Relaxed surfaces of MgAl2O4 (Fd-3m)

Miller indices refer to the conventional cell with roughly a = 8.1 Å. A slab's termination, or an adsorbate's site, needn't be the most stable one. Unless it was free, the lattice is the bulk crystal's, which may come from another functional.

A (100) slab (16 Al, 8 Mg and 32 O atoms), relaxed in RPBE:
56
Lattice="8.235 0 0 0 8.235 0 0 0 22.555" pbc="T T F"
Mg 1.749 7.902 7.828
O 1.841 1.992 8.019
O 0.199 3.873 8.05
O 4.071 8.016 8.022
O 5.941 6.365 8.053
O 8.085 0.086 8.197
O 2.169 6.007 8.165
O 6.286 1.83 8.271
Al 8.189 2.065 8.304
Al 2.024 4.016 8.291
O 3.905 4.206 8.289
Al 4.129 6.113 8.301
Al 6.061 8.188 8.296
Mg 7.191 5.121 8.959
Mg 3.286 1.226 9.129
O 1.946 8.094 10.131
O 6.263 0.098 10.174
O 8.082 1.893 10.181
Al 6.175 2.069 10.188
Al 4.126 4.117 10.219
O 2.152 4.202 10.162
O 3.957 6.03 10.167
Al 2.03 6.136 10.245
Al 8.217 8.176 10.188
O 6.08 3.998 10.323
O 0.101 6.247 10.286
O 4.287 2.202 10.414
Mg 0.974 3.093 11.249
Mg 5.092 7.193 11.252
O 0.169 8.083 12.086
O 4.219 4.038 12.214
O 1.962 6.288 12.177
O 3.965 0.157 12.319
O 2.146 1.953 12.326
Al 4.1 2.109 12.313
Al 6.147 4.149 12.255
O 8.074 4.255 12.333
O 6.269 6.083 12.338
Al 0.009 6.169 12.281
Al 2.058 8.216 12.313
O 6.063 2.191 12.369
Mg 7.404 0.824 13.371
Mg 3.074 5.165 13.541
O 2.168 0.221 14.229
Al 1.944 2.097 14.204
Al 0.012 4.173 14.199
O 8.023 6.08 14.211
Al 6.141 6.27 14.209
Al 4.072 8.221 14.197
O 3.967 1.965 14.303
O 6.287 4.279 14.335
O 1.824 3.92 14.447
O 5.959 0.058 14.481
O 8.188 2.269 14.478
O 4.317 6.413 14.45
Mg 5.867 2.384 14.672

A (100) slab with C added as an adsorbate (16 Al, 1 C, 8 Mg and 32 O atoms), relaxed in RPBE with the first 29 atoms held:
57
Lattice="8.235 0 0 0 8.235 0 0 0 22.555" pbc="T T F"
Mg 1.749 7.902 6.578
O 1.841 1.992 6.769
O 0.199 3.873 6.8
O 5.941 6.365 6.803
O 4.071 8.016 6.772
O 8.085 0.086 6.947
O 2.169 6.007 6.915
O 6.286 1.83 7.021
Al 2.024 4.016 7.041
O 3.905 4.206 7.039
Al 6.061 8.188 7.046
Al 8.189 2.065 7.054
Al 4.129 6.113 7.051
Mg 7.191 5.121 7.709
Mg 3.286 1.226 7.879
O 6.263 0.098 8.924
O 8.082 1.893 8.931
Al 6.175 2.069 8.938
O 2.152 4.202 8.912
O 3.957 6.03 8.917
O 1.946 8.094 8.881
Al 8.217 8.176 8.938
Al 4.126 4.117 8.969
Al 2.03 6.136 8.995
O 0.101 6.247 9.036
O 6.08 3.998 9.073
O 4.287 2.202 9.164
Mg 0.974 3.093 9.999
Mg 5.092 7.193 10.002
O 4.177 4.057 10.937
Al 0.01 6.148 10.94
O 1.959 6.278 10.88
O 0.162 8.069 10.877
Al 2.049 8.221 10.945
O 2.177 1.934 11.034
Al 4.121 2.109 11.011
O 6.016 2.213 11.004
Al 6.14 4.131 11.039
O 3.934 0.111 11.053
O 8.142 4.278 11.207
O 6.315 6.089 11.222
Mg 2.984 5.115 12.239
Mg 8.07 0.146 12.875
Al 2.09 2.05 12.906
O 6.217 4.125 12.942
Al 4.048 8.188 12.911
O 2.074 0.205 12.955
O 4.009 1.859 13
O 0.219 6.396 13.043
Mg 6.058 2.057 13.068
Al 0.039 3.86 13.116
Al 5.892 6.201 13.135
O 1.872 3.789 13.196
O 4.118 6.395 13.231
O 5.971 8.175 13.234
O 8.196 2.059 13.314
C 7.708 5.643 13.863

A (100) slab with C added as an adsorbate (16 Al, 1 C, 8 Mg and 32 O atoms), relaxed in RPBE with the first 29 atoms held:
57
Lattice="8.235 0 0 0 8.235 0 0 0 22.555" pbc="T T F"
Mg 1.749 7.902 6.578
O 1.841 1.992 6.769
O 0.199 3.873 6.8
O 5.941 6.365 6.803
O 4.071 8.016 6.772
O 8.085 0.086 6.947
O 2.169 6.007 6.915
O 6.286 1.83 7.021
Al 2.024 4.016 7.041
O 3.905 4.206 7.039
Al 6.061 8.188 7.046
Al 8.189 2.065 7.054
Al 4.129 6.113 7.051
Mg 7.191 5.121 7.709
Mg 3.286 1.226 7.879
O 6.263 0.098 8.924
O 8.082 1.893 8.931
Al 6.175 2.069 8.938
O 2.152 4.202 8.912
O 3.957 6.03 8.917
O 1.946 8.094 8.881
Al 8.217 8.176 8.938
Al 4.126 4.117 8.969
Al 2.03 6.136 8.995
O 0.101 6.247 9.036
O 6.08 3.998 9.073
O 4.287 2.202 9.164
Mg 0.974 3.093 9.999
Mg 5.092 7.193 10.002
O 4.249 4.047 10.93
O 1.964 6.315 10.917
O 0.129 8.107 10.871
O 2.147 1.928 11.032
Al 6.168 4.107 10.969
Al 0.011 6.18 11.039
Al 2.034 0.007 11.056
Al 4.122 2.097 11.079
O 6.077 2.167 11.051
O 8.069 4.237 11.071
O 6.282 6.066 11.094
O 3.995 0.136 11.192
Mg 7.42 1.046 12.137
Mg 3.116 5.171 12.2
Al 1.969 2.17 12.918
Al 0.089 4.16 12.937
O 8.073 6.004 12.945
Al 6.196 6.104 12.949
O 2.086 0.24 13.003
O 3.865 2.152 12.969
O 6.31 4.252 13.127
Al 3.844 8.114 13.109
O 0.131 2.325 13.221
O 1.897 4.008 13.159
O 4.385 6.364 13.168
O 6.495 8.02 13.527
Mg 5.477 2.707 13.906
C 5.55 0.545 14.025

A (100) slab with C added as an adsorbate (16 Al, 1 C, 8 Mg and 32 O atoms), relaxed in RPBE with the first 29 atoms held:
57
Lattice="8.235 0 0 0 8.235 0 0 0 22.555" pbc="T T F"
Mg 1.749 7.902 6.578
O 1.841 1.992 6.769
O 0.199 3.873 6.8
O 5.941 6.365 6.803
O 4.071 8.016 6.772
O 8.085 0.086 6.947
O 2.169 6.007 6.915
O 6.286 1.83 7.021
Al 2.024 4.016 7.041
O 3.905 4.206 7.039
Al 6.061 8.188 7.046
Al 8.189 2.065 7.054
Al 4.129 6.113 7.051
Mg 7.191 5.121 7.709
Mg 3.286 1.226 7.879
O 6.263 0.098 8.924
O 8.082 1.893 8.931
Al 6.175 2.069 8.938
O 2.152 4.202 8.912
O 3.957 6.03 8.917
O 1.946 8.094 8.881
Al 8.217 8.176 8.938
Al 4.126 4.117 8.969
Al 2.03 6.136 8.995
O 0.101 6.247 9.036
O 6.08 3.998 9.073
O 4.287 2.202 9.164
Mg 0.974 3.093 9.999
Mg 5.092 7.193 10.002
O 4.24 4.04 10.948
O 1.942 6.303 10.928
O 0.126 8.104 10.89
O 6.089 2.175 10.951
Al 6.157 4.14 10.956
O 3.981 0.168 11.068
O 2.176 1.958 11.068
Al 4.151 2.106 11.051
O 8.081 4.243 11.11
Al 8.206 6.189 11.067
Al 2.036 8.232 11.066
O 6.264 6.078 11.208
Mg 7.32 1.03 12.096
Mg 3.146 5.223 12.222
Al 4.041 0.012 12.933
Al 2.02 2.084 12.949
Al 0.272 4.151 12.922
O 2.161 0.213 12.966
O 6.105 3.854 12.961
O 8.032 5.931 13.028
O 3.989 1.921 13.082
O 0.117 2.324 13.231
O 2.022 3.93 13.161
Al 6.158 6.41 13.201
O 4.295 6.492 13.17
O 5.999 0.132 13.377
Mg 5.693 2.23 14.091
C 5.969 4.503 14.129

A (100) slab (16 Al, 8 Mg and 32 O atoms), relaxed in RPBE with the first 29 atoms held:
56
Lattice="8.235 0 0 0 8.235 0 0 0 22.555" pbc="T T F"
Mg 1.749 7.902 6.578
O 1.841 1.992 6.769
O 0.199 3.873 6.8
O 5.941 6.365 6.803
O 4.071 8.016 6.772
O 8.085 0.086 6.947
O 2.169 6.007 6.915
O 6.286 1.83 7.021
Al 2.024 4.016 7.041
O 3.905 4.206 7.039
Al 6.061 8.188 7.046
Al 8.189 2.065 7.054
Al 4.129 6.113 7.051
Mg 7.191 5.121 7.709
Mg 3.286 1.226 7.879
O 6.263 0.098 8.924
O 8.082 1.893 8.931
Al 6.175 2.069 8.938
O 2.152 4.202 8.912
O 3.957 6.03 8.917
O 1.946 8.094 8.881
Al 8.217 8.176 8.938
Al 4.126 4.117 8.969
Al 2.03 6.136 8.995
O 0.101 6.247 9.036
O 6.08 3.998 9.073
O 4.287 2.202 9.164
Mg 0.974 3.093 9.999
Mg 5.092 7.193 10.002
O 1.969 6.284 10.912
O 0.175 8.078 10.908
Al 4.127 2.116 11.043
O 6.028 2.239 11.021
O 4.202 4.058 10.96
Al 6.148 4.13 10.985
Al 0.001 6.173 10.976
Al 2.06 8.229 10.976
O 3.954 0.123 11.076
O 2.187 1.955 11.064
O 8.114 4.273 11.097
O 6.274 6.048 11.084
Mg 3.078 5.165 12.252
Al 2.004 2.111 12.926
Al 0.036 4.116 12.945
Al 6.127 6.214 12.938
Al 4.134 8.202 12.933
Mg 8.209 0.027 12.991
O 2.094 0.205 12.994
O 4.044 1.872 13.025
Mg 6.185 2.075 13.05
O 8.043 6.153 12.994
O 6.378 4.207 13.059
O 1.843 3.925 13.191
O 4.313 6.399 13.196
O 0.066 2.14 13.257
O 6.096 8.179 13.253
